Relaxed surfaces of Ce2SeS (P4/mmm)

Miller indices refer to the conventional cell with roughly a = 4.1 Å, c = 5.8 Å. A slab's termination, or an adsorbate's site, needn't be the most stable one. Unless it was free, the lattice is the bulk crystal's, which may come from another functional.

A (001) slab (16 Ce, 8 S and 8 Se atoms, net moment 0.4 μB), relaxed in r2SCAN with the first 16 atoms held:
32
Lattice="8.3661 0 0 0 8.378 0 0 0 24.4754" pbc="T T F"
Ce 0 0 10.755
Ce 4.183 0 10.755
S 2.092 2.086 10.755
S 6.275 2.105 10.755
Ce 0 4.189 10.755
Ce 4.183 4.189 10.755
S 2.092 6.273 10.755
S 6.275 6.292 10.755
Se 0 0 13.72
Se 4.183 0 13.72
Ce 2.092 2.089 13.72
Ce 6.275 2.098 13.72
Se 0 4.189 13.72
Se 4.183 4.189 13.72
Ce 2.092 6.28 13.72
Ce 6.275 6.289 13.72
Se 0 0 7.599
Se 4.183 0 7.599
Se 0 4.189 7.616
Se 4.183 4.189 7.616
Ce 2.092 2.09 7.99
Ce 6.275 2.099 7.99
Ce 2.092 6.279 7.99
Ce 6.275 6.288 7.99
Ce 0 0 16.586
Ce 4.183 0 16.586
Ce 0 4.189 16.591
Ce 4.183 4.189 16.591
S 2.092 2.103 16.753
S 6.275 2.1 16.763
S 2.092 6.278 16.763
S 6.275 6.275 16.753
